Relaxed point defects in Al2Mg4HgSe8 (P2)

Each is one defect in a periodic cell, named by the atoms that it adds and removes. Nearby atoms may have rearranged, and its site needn't be the most stable one. Unless it was free, the lattice is the bulk crystal's, which may come from another functional.

Mg in place of one Al atom (Al15Hg8Mg33Se64, charge -1), relaxed in r2SCAN:
120
Lattice="0.0159 11.3102 -11.6775 -0.0159 11.3102 11.6775 11.9586 11.3102 0.0047" pbc="T T T"
Mg 5.993 16.931 -11.624
Se 1.512 12.539 -10.187
Se 4.523 15.425 -10.212
Se 7.458 18.375 -10.164
Se 10.554 21.535 -10.134
Mg 3.036 16.912 -8.768
Mg 0.014 8.628 -8.749
Al 2.919 11.341 -8.707
Mg 0.016 13.906 -8.737
Se 7.408 21.539 -7.367
Se 1.402 10.18 -7.3
Se 4.552 18.36 -7.342
Se 10.514 18.35 -7.338
Se 4.379 12.614 -7.2
Se 1.56 15.393 -7.203
Se 7.538 15.379 -7.2
Se 10.358 23.934 -7.217
Hg 3.007 8.753 -5.813
Al 2.996 13.98 -5.837
Mg 0.007 16.939 -5.837
Mg 5.987 16.946 -5.835
Hg 8.98 20.083 -5.836
Al 8.975 25.281 -5.833
Se 4.437 15.387 -4.453
Se 10.412 15.38 -4.468
Se 7.592 23.934 -4.45
Se 10.414 26.69 -4.455
Se 1.612 12.635 -4.427
Se 7.586 12.628 -4.443
Se 4.591 21.493 -4.37
Se 1.442 7.051 -4.334
Se 4.575 10.221 -4.286
Se 1.447 18.351 -4.333
Se 7.439 18.352 -4.332
Se 10.543 21.541 -4.297
Mg 5.978 8.615 -2.902
Al 2.993 11.317 -2.909
Al 8.97 11.328 -2.911
Mg 5.983 13.922 -2.918
Mg 2.996 16.94 -2.912
Mg 8.976 16.922 -2.918
Mg 5.982 19.938 -2.925
Mg 11.961 19.943 -2.914
Al 8.967 22.636 -2.912
Mg 5.977 25.217 -2.935
Mg 11.957 25.232 -2.907
Mg 8.969 28.234 -2.902
Se 1.456 21.559 -1.591
Se 1.468 4.113 -1.462
Se 4.541 7.015 -1.501
Se 1.427 10.215 -1.52
Se 7.4 10.22 -1.53
Se 4.531 18.37 -1.493
Se 10.495 18.373 -1.507
Se 7.397 21.534 -1.53
Se 4.483 23.85 -1.484
Se 10.519 29.671 -1.502
Se 4.378 12.633 -1.387
Se 10.359 12.633 -1.4
Se 1.547 15.387 -1.37
Se 7.528 15.38 -1.371
Se 10.353 23.938 -1.382
Se 7.523 26.693 -1.368
Mg 0.001 5.62 -0.047
Hg 2.993 8.724 0
Hg 8.973 8.778 0.015
Al 2.988 13.982 0.003
Al 8.98 13.978 0.005
Mg 5.981 16.952 -0.001
Hg 8.971 20.089 -0.009
Hg 2.992 20.155 0.002
Mg 2.988 25.237 0.002
Al 8.955 25.288 0.006
Mg 11.957 28.263 0.014
Se 1.598 12.633 1.392
Se 7.582 12.627 1.391
Se 4.429 15.388 1.377
Se 10.413 15.383 1.379
Se 7.575 23.943 1.411
Se 10.406 26.691 1.382
Se 1.438 7.017 1.5
Se 4.55 10.217 1.527
Se 1.449 18.371 1.498
Se 7.42 18.362 1.51
Se 10.536 21.532 1.542
Se 4.523 21.56 1.601
Mg 0.002 8.615 2.904
Mg 5.977 8.633 2.922
Al 2.981 11.317 2.915
Al 8.966 11.325 2.924
Mg 5.978 13.921 2.916
Mg 2.978 16.939 2.919
Mg 8.964 16.923 2.913
Mg 5.966 19.944 2.924
Al 8.963 22.637 2.923
Mg 5.954 25.24 2.941
Mg 11.952 25.232 2.927
Mg 8.956 28.233 2.928
Se 1.402 10.219 4.292
Se 4.533 18.348 4.337
Se 10.506 18.351 4.334
Se 7.393 21.536 4.311
Se 4.363 12.635 4.432
Se 1.539 15.385 4.459
Se 7.521 15.378 4.465
Se 10.348 23.939 4.452
Hg 2.977 8.754 5.816
Al 2.981 13.98 5.843
Mg 5.972 16.939 5.844
Hg 8.965 20.08 5.841
Al 8.959 25.291 5.844
Mg 11.949 28.255 5.846
Se 1.599 12.611 7.204
Se 4.417 15.393 7.209
Se 7.418 18.353 7.35
Se 10.528 21.538 7.38
Al 3.057 11.341 8.715
Mg 0.006 13.928 8.74
Mg -0.001 8.635 8.758
Mg 2.937 16.911 8.771
